Relaxed crystal structures

Mg2HfIr5B2 (P4/mbm), relaxed in PBEsol:
{"group": "P4/mbm", "cell": {"a": 9.586, "c": 2.986}, "sites": [["Mg", "4g", 0.1778, 0.6778, 0], ["Hf", "2a", 0, 0, 0], ["Ir", "2c", 0, 0.5, 0.5], ["Ir", "8j", 0.0709, 0.2227, 0.5], ["B", "4g", 0.3787, 0.8787, 0]]}
